Relaxed structures: Fm-3m ZrN(100) on Cmcm LaRh(010)

8 cells of ZrN(100) on 5 of LaRh(010), with [010] along [201]; the film is strained by +0.0% and −3.2% in the plane and +0.7% along its normal. The learned potential PET-MAD placed the film on the substrate, for up to three pairs of terminations. DFT then relaxed up to 6 Å on each side of the interface, with the rest of the substrate held and the rest of the film rigid, and the same atoms of each slab alone.

The interface (20 La, 48 N, 20 Rh and 48 Zr atoms), relaxed in r2SCAN+rVV10:
136
Lattice="-7.9319 4.0978 0 -3.966 -8.1957 0 0 0 38.4" pbc="T T F"
La -5.954 -7.168 7.659
La -9.92 -3.07 7.659
La -5.954 -3.07 7.659
La -1.988 -3.07 7.659
La -5.954 1.028 7.659
Rh -7.944 -5.124 8.232
Rh -3.978 -5.124 8.232
Rh -7.944 -1.026 8.232
Rh -3.978 -1.026 8.232
Rh -7.944 3.072 8.232
Rh -3.966 -7.171 10.238
Rh -7.932 -3.073 10.238
Rh -3.966 -3.073 10.238
Rh -7.932 1.025 10.238
Rh -3.966 1.025 10.238
La -5.954 -5.119 10.761
La -9.92 -1.022 10.761
La -5.954 -1.021 10.761
La -1.988 -1.022 10.761
La -5.954 3.076 10.761
La -3.981 -7.153 13.327
La -7.937 -3.068 13.28
La -3.949 -3.053 13.305
La -7.95 1.003 13.3
La -3.96 1.068 13.29
Rh -9.938 -5.1 13.873
Rh -5.932 -5.066 13.944
Rh -5.942 -1.032 13.858
Rh -1.98 -1.007 13.894
Rh -9.936 -1.054 13.964
Rh -5.974 1.013 16.003
Rh -6.111 -7.002 16.125
Rh -9.995 -3.154 16.117
Rh -1.833 -3.133 16.15
Rh -5.821 -2.97 16.075
La -8.111 -5.042 16.319
La -3.959 -5.02 16.323
La -7.764 -1.12 16.32
La -3.902 -0.847 16.3
La -8.001 2.971 16.303
Zr -5.959 0.941 18.937
Zr -6.865 -6.312 19.16
N -8.864 -5.253 19.18
Zr -10.85 -4.117 19.224
Zr -7.943 -3.167 19.212
Zr -5.029 -2.244 19.17
N -7.008 -1.084 19.174
Zr -1.989 -1.145 19.191
N -4 -0.168 19.174
Zr -9.007 -0.045 19.207
N -7.906 2.01 19.211
N -4.899 -7.295 19.339
N -5.96 -4.278 19.314
N -3.059 -3.194 19.327
N -9.917 -2.077 19.346
Zr -3.974 -5.247 19.475
N -6.936 -6.279 21.438
N -7.938 -3.174 21.441
N -4.993 -2.168 21.436
N -1.992 -1.136 21.427
N -8.942 -0.075 21.449
N -5.954 0.924 21.39
Zr -8.923 -5.279 21.526
N -10.886 -4.188 21.457
Zr -6.94 -1.076 21.522
Zr -4.014 -0.112 21.518
Zr -7.897 1.952 21.527
Zr -4.978 -7.333 21.588
N -3.975 -5.231 21.566
Zr -6 -4.205 21.584
Zr -2.987 -3.126 21.583
Zr -9.877 -2.149 21.597
N -4.965 -7.275 23.848
Zr -6.948 -6.251 23.848
N -8.931 -5.227 23.848
Zr -3.973 -5.227 23.848
Zr -10.914 -4.202 23.848
N -5.956 -4.202 23.848
Zr -7.939 -3.178 23.848
N -2.982 -3.178 23.848
N -9.922 -2.153 23.848
Zr -4.965 -2.153 23.848
N -6.948 -1.129 23.848
Zr -1.99 -1.129 23.848
Zr -8.931 -0.104 23.848
N -3.973 -0.104 23.848
Zr -5.956 0.92 23.848
N -7.939 1.945 23.848
Zr -4.965 -7.275 26.154
N -6.948 -6.251 26.154
Zr -8.931 -5.227 26.154
N -3.973 -5.227 26.154
N -10.914 -4.202 26.154
Zr -5.956 -4.202 26.154
N -7.939 -3.178 26.154
Zr -2.982 -3.178 26.154
Zr -9.922 -2.153 26.154
N -4.965 -2.153 26.154
Zr -6.948 -1.129 26.154
N -1.99 -1.129 26.154
N -8.931 -0.104 26.154
Zr -3.973 -0.104 26.154
N -5.956 0.92 26.154
Zr -7.939 1.945 26.154
Zr -6.949 -6.253 28.44
Zr -3.974 -5.228 28.44
Zr -10.915 -4.204 28.44
Zr -7.94 -3.179 28.44
Zr -4.966 -2.155 28.44
Zr -1.991 -1.13 28.44
Zr -8.932 -0.106 28.44
Zr -5.957 0.919 28.44
N -4.964 -7.276 28.473
N -8.93 -5.227 28.473
N -5.956 -4.203 28.473
N -2.981 -3.179 28.473
N -9.922 -2.154 28.473
N -6.947 -1.13 28.473
N -3.973 -0.105 28.473
N -7.939 1.944 28.473
Zr -4.964 -7.275 30.639
Zr -8.93 -5.226 30.639
Zr -5.956 -4.202 30.639
Zr -2.981 -3.177 30.639
Zr -9.921 -2.153 30.639
Zr -6.947 -1.128 30.639
Zr -3.973 -0.104 30.639
Zr -7.938 1.945 30.639
N -6.945 -6.25 30.855
N -3.971 -5.225 30.855
N -10.911 -4.201 30.855
N -7.937 -3.176 30.855
N -4.963 -2.152 30.855
N -1.988 -1.127 30.855
N -8.928 -0.103 30.855
N -5.954 0.922 30.855

The strained slab of Fm-3m ZrN(100) alone (48 N and 48 Zr atoms), relaxed in r2SCAN+rVV10:
96
Lattice="-7.9319 4.0978 0 -3.966 -8.1957 0 0 0 25.6" pbc="T T F"
N -4.966 -7.251 6.984
N -8.931 -5.202 6.984
N -5.957 -4.177 6.984
N -2.983 -3.153 6.984
N -9.923 -2.128 6.984
N -6.948 -1.104 6.984
N -3.974 -0.08 6.984
N -7.94 1.969 6.984
Zr -6.948 -6.226 7.15
Zr -3.974 -5.202 7.15
Zr -10.914 -4.177 7.15
Zr -7.94 -3.153 7.15
Zr -4.966 -2.128 7.15
Zr -1.991 -1.104 7.15
Zr -8.931 -0.08 7.15
Zr -5.957 0.945 7.15
N -6.949 -6.226 9.326
N -3.974 -5.202 9.326
N -10.915 -4.177 9.326
N -7.94 -3.153 9.326
N -4.966 -2.128 9.326
N -1.991 -1.104 9.326
N -8.931 -0.08 9.326
N -5.957 0.945 9.326
Zr -4.966 -7.251 9.379
Zr -8.931 -5.202 9.379
Zr -5.957 -4.178 9.379
Zr -2.983 -3.153 9.379
Zr -9.923 -2.129 9.379
Zr -6.949 -1.104 9.379
Zr -3.974 -0.079 9.379
Zr -7.94 1.97 9.379
N -4.966 -7.251 11.647
Zr -6.949 -6.226 11.647
N -8.932 -5.202 11.647
Zr -3.974 -5.202 11.647
Zr -10.915 -4.177 11.647
N -5.957 -4.177 11.647
Zr -7.94 -3.153 11.647
N -2.983 -3.153 11.647
N -9.923 -2.129 11.647
Zr -4.966 -2.129 11.647
N -6.949 -1.104 11.647
Zr -1.991 -1.104 11.647
Zr -8.932 -0.08 11.647
N -3.974 -0.08 11.647
Zr -5.957 0.945 11.647
N -7.94 1.969 11.647
Zr -4.966 -7.251 13.953
N -6.949 -6.226 13.953
Zr -8.932 -5.202 13.953
N -3.974 -5.202 13.953
N -10.915 -4.177 13.953
Zr -5.957 -4.177 13.953
N -7.94 -3.153 13.953
Zr -2.983 -3.153 13.953
Zr -9.923 -2.129 13.953
N -4.966 -2.129 13.953
Zr -6.949 -1.104 13.953
N -1.991 -1.104 13.953
N -8.932 -0.08 13.953
Zr -3.974 -0.08 13.953
N -5.957 0.945 13.953
Zr -7.94 1.969 13.953
Zr -6.95 -6.228 16.24
Zr -3.976 -5.203 16.24
Zr -10.916 -4.179 16.24
Zr -7.942 -3.155 16.24
Zr -4.967 -2.13 16.24
Zr -1.993 -1.106 16.24
Zr -8.933 -0.081 16.24
Zr -5.959 0.943 16.24
N -4.965 -7.252 16.272
N -8.931 -5.203 16.272
N -5.957 -4.178 16.272
N -2.982 -3.154 16.272
N -9.923 -2.129 16.272
N -6.948 -1.105 16.272
N -3.974 -0.08 16.272
N -7.94 1.968 16.272
Zr -4.965 -7.25 18.438
Zr -8.931 -5.201 18.438
Zr -5.957 -4.177 18.438
Zr -2.982 -3.153 18.438
Zr -9.923 -2.128 18.438
Zr -6.948 -1.104 18.438
Zr -3.974 -0.079 18.438
Zr -7.94 1.97 18.438
N -6.947 -6.225 18.655
N -3.972 -5.201 18.655
N -10.913 -4.176 18.655
N -7.938 -3.152 18.655
N -4.964 -2.127 18.655
N -1.989 -1.103 18.655
N -8.93 -0.078 18.655
N -5.955 0.946 18.655
